Relaxed structures: IBrCl2

Hydrostatic pressure was applied to IBrCl2. The atoms and the lattice relaxed at each pressure.

IBrCl2 (P-1), relaxed in LDA (VASP):
{"group": "P-1", "cell": {"a": 5.291, "b": 5.512, "c": 8.323, "alpha": 73.63, "beta": 77.99, "gamma": 82.03}, "sites": [["Br", "2i", 0.2395, 0.2229, 0.4684], ["Cl", "2i", 0.1285, 0.7969, 0.8566], ["Cl", "2i", 0.4845, 0.7961, 0.1898], ["I", "2i", 0.1913, 0.5085, 0.1798]]}

IBrCl2 (P-1), relaxed in vdW-DF3-opt2 (Quantum ESPRESSO):
{"group": "P-1", "cell": {"a": 5.404, "b": 5.73, "c": 8.575, "alpha": 74.21, "beta": 78.61, "gamma": 82.16}, "sites": [["Br", "2i", 0.2437, 0.23, 0.4606], ["Cl", "2i", 0.1234, 0.7889, 0.863], ["Cl", "2i", 0.4773, 0.7929, 0.1897], ["I", "2i", 0.1902, 0.5088, 0.1793]]}

IBrCl2 (P-1), at 2 GPa, relaxed in HSE06+D3 (VASP):
{"group": "P-1", "cell": {"a": 5.307, "b": 5.622, "c": 8.346, "alpha": 73.29, "beta": 77.86, "gamma": 82.02}, "sites": [["Br", "2i", 0.2342, 0.229, 0.4653], ["Cl", "2i", 0.1246, 0.7938, 0.8548], ["Cl", "2i", 0.4704, 0.7866, 0.1954], ["I", "2i", 0.1875, 0.5071, 0.1814]]}

IBrCl2 (P-1), at 2 GPa, relaxed in rVV10 (our DFT code):
{"group": "P-1", "cell": {"a": 5.29, "b": 5.528, "c": 8.392, "alpha": 73.39, "beta": 76.04, "gamma": 80.86}, "sites": [["Br", "2i", 0.2376, 0.2181, 0.4734], ["Cl", "2i", 0.1271, 0.8066, 0.8508], ["Cl", "2i", 0.4834, 0.7973, 0.1935], ["I", "2i", 0.1888, 0.5073, 0.1829]]}

IBrCl2 (P-1), at 2 GPa, relaxed in r2SCAN+D3(BJ) (our DFT code):
{"group": "P-1", "cell": {"a": 5.26, "b": 5.539, "c": 8.329, "alpha": 73.7, "beta": 76.73, "gamma": 81.04}, "sites": [["Br", "2i", 0.2365, 0.2252, 0.4673], ["Cl", "2i", 0.1256, 0.8011, 0.8531], ["Cl", "2i", 0.4769, 0.7922, 0.1935], ["I", "2i", 0.1881, 0.507, 0.181]]}

IBrCl2 (P-1), at 2 GPa, relaxed in LDA (VASP):
{"group": "P-1", "cell": {"a": 5.15, "b": 5.354, "c": 8.141, "alpha": 73.21, "beta": 75.7, "gamma": 80.65}, "sites": [["Br", "2i", 0.2338, 0.2161, 0.4756], ["Cl", "2i", 0.1305, 0.8098, 0.8485], ["Cl", "2i", 0.4867, 0.7976, 0.1924], ["I", "2i", 0.1891, 0.5077, 0.1804]]}

IBrCl2 (P-1), at 2 GPa, relaxed in vdW-DF3-opt2 (Quantum ESPRESSO):
{"group": "P-1", "cell": {"a": 5.233, "b": 5.507, "c": 8.323, "alpha": 73.71, "beta": 76.09, "gamma": 80.82}, "sites": [["Br", "2i", 0.2391, 0.2214, 0.4704], ["Cl", "2i", 0.1268, 0.804, 0.8533], ["Cl", "2i", 0.4821, 0.7969, 0.1924], ["I", "2i", 0.1879, 0.5081, 0.1808]]}

IBrCl2 (P-1), at 2 GPa, relaxed in r2SCAN+D4 (VASP):
{"group": "P-1", "cell": {"a": 5.258, "b": 5.546, "c": 8.326, "alpha": 73.7, "beta": 76.78, "gamma": 81.07}, "sites": [["Br", "2i", 0.2362, 0.2256, 0.467], ["Cl", "2i", 0.126, 0.8006, 0.8538], ["Cl", "2i", 0.4752, 0.7917, 0.1937], ["I", "2i", 0.1877, 0.5074, 0.1807]]}

IBrCl2 (P-1), at 4 GPa, relaxed in HSE06+D3 (VASP):
{"group": "P-1", "cell": {"a": 5.17, "b": 5.45, "c": 8.177, "alpha": 73.39, "beta": 76.24, "gamma": 80.93}, "sites": [["Br", "2i", 0.2333, 0.2244, 0.4699], ["Cl", "2i", 0.1263, 0.8036, 0.8489], ["Cl", "2i", 0.4772, 0.7899, 0.1962], ["I", "2i", 0.1881, 0.507, 0.1815]]}

IBrCl2 (P-1), at 4 GPa, relaxed in rVV10 (our DFT code):
{"group": "P-1", "cell": {"a": 5.187, "b": 5.419, "c": 8.274, "alpha": 73.38, "beta": 74.78, "gamma": 80.1}, "sites": [["Br", "2i", 0.2363, 0.2154, 0.4758], ["Cl", "2i", 0.1275, 0.8133, 0.8473], ["Cl", "2i", 0.4865, 0.7985, 0.1945], ["I", "2i", 0.188, 0.5071, 0.1825]]}

IBrCl2 (P-1), at 4 GPa, relaxed in r2SCAN+D3(BJ) (our DFT code):
{"group": "P-1", "cell": {"a": 5.151, "b": 5.413, "c": 8.193, "alpha": 73.68, "beta": 75.45, "gamma": 80.25}, "sites": [["Br", "2i", 0.2352, 0.2216, 0.4709], ["Cl", "2i", 0.1266, 0.8088, 0.8486], ["Cl", "2i", 0.4811, 0.7942, 0.1946], ["I", "2i", 0.1877, 0.5068, 0.181]]}

IBrCl2 (P-1), at 4 GPa, relaxed in LDA (VASP):
{"group": "P-1", "cell": {"a": 5.057, "b": 5.258, "c": 8.041, "alpha": 73.19, "beta": 74.47, "gamma": 79.85}, "sites": [["Br", "2i", 0.2322, 0.2133, 0.4778], ["Cl", "2i", 0.1312, 0.8165, 0.8449], ["Cl", "2i", 0.4892, 0.7987, 0.1936], ["I", "2i", 0.1882, 0.5075, 0.18]]}

IBrCl2 (P-1), at 4 GPa, relaxed in vdW-DF3-opt2 (Quantum ESPRESSO):
{"group": "P-1", "cell": {"a": 5.131, "b": 5.385, "c": 8.196, "alpha": 73.56, "beta": 74.75, "gamma": 80.02}, "sites": [["Br", "2i", 0.2368, 0.2175, 0.4741], ["Cl", "2i", 0.1281, 0.8119, 0.8488], ["Cl", "2i", 0.4852, 0.7982, 0.1937], ["I", "2i", 0.187, 0.5076, 0.1807]]}

IBrCl2 (P-1), at 4 GPa, relaxed in r2SCAN+D4 (VASP):
{"group": "P-1", "cell": {"a": 5.149, "b": 5.419, "c": 8.189, "alpha": 73.67, "beta": 75.52, "gamma": 80.3}, "sites": [["Br", "2i", 0.2353, 0.2221, 0.4706], ["Cl", "2i", 0.1269, 0.8083, 0.8492], ["Cl", "2i", 0.4796, 0.7939, 0.1948], ["I", "2i", 0.1874, 0.5073, 0.1808]]}

IBrCl2 (P-1), at 8 GPa, relaxed in HSE06+D3 (VASP):
{"group": "P-1", "cell": {"a": 5.013, "b": 5.25, "c": 7.98, "alpha": 73.58, "beta": 74.43, "gamma": 79.59}, "sites": [["Br", "2i", 0.2314, 0.2196, 0.474], ["Cl", "2i", 0.1275, 0.8147, 0.8425], ["Cl", "2i", 0.4847, 0.7927, 0.1971], ["I", "2i", 0.1887, 0.5069, 0.1804]]}

IBrCl2 (P-1), at 8 GPa, relaxed in rVV10 (our DFT code):
{"group": "P-1", "cell": {"a": 5.048, "b": 5.274, "c": 8.115, "alpha": 73.4, "beta": 73.2, "gamma": 79.09}, "sites": [["Br", "2i", 0.2343, 0.2123, 0.4784], ["Cl", "2i", 0.128, 0.8212, 0.8435], ["Cl", "2i", 0.4899, 0.7994, 0.196], ["I", "2i", 0.1867, 0.5065, 0.1814]]}

IBrCl2 (P-1), at 8 GPa, relaxed in r2SCAN+D3(BJ) (our DFT code):
{"group": "P-1", "cell": {"a": 5.01, "b": 5.255, "c": 8.021, "alpha": 73.68, "beta": 73.87, "gamma": 79.25}, "sites": [["Br", "2i", 0.2332, 0.2175, 0.4746], ["Cl", "2i", 0.1275, 0.8178, 0.8439], ["Cl", "2i", 0.4858, 0.7961, 0.1961], ["I", "2i", 0.1871, 0.5062, 0.1803]]}

IBrCl2 (P-1), at 8 GPa, relaxed in LDA (VASP):
{"group": "P-1", "cell": {"a": 4.931, "b": 5.126, "c": 7.904, "alpha": 73.24, "beta": 72.93, "gamma": 78.79}, "sites": [["Br", "2i", 0.23, 0.2103, 0.4802], ["Cl", "2i", 0.1319, 0.8245, 0.841], ["Cl", "2i", 0.4921, 0.7994, 0.195], ["I", "2i", 0.1869, 0.5067, 0.1789]]}

IBrCl2 (P-1), at 8 GPa, relaxed in vdW-DF3-opt2 (Quantum ESPRESSO):
{"group": "P-1", "cell": {"a": 4.996, "b": 5.229, "c": 8.033, "alpha": 73.48, "beta": 73.11, "gamma": 78.96}, "sites": [["Br", "2i", 0.2338, 0.2134, 0.4777], ["Cl", "2i", 0.1294, 0.8212, 0.8439], ["Cl", "2i", 0.4889, 0.7992, 0.1954], ["I", "2i", 0.1857, 0.5066, 0.1797]]}

IBrCl2 (P-1), at 8 GPa, relaxed in r2SCAN+D4 (VASP):
{"group": "P-1", "cell": {"a": 5.009, "b": 5.258, "c": 8.016, "alpha": 73.67, "beta": 73.94, "gamma": 79.3}, "sites": [["Br", "2i", 0.2332, 0.2177, 0.4744], ["Cl", "2i", 0.1279, 0.8174, 0.8442], ["Cl", "2i", 0.4848, 0.7956, 0.196], ["I", "2i", 0.1869, 0.5066, 0.1802]]}
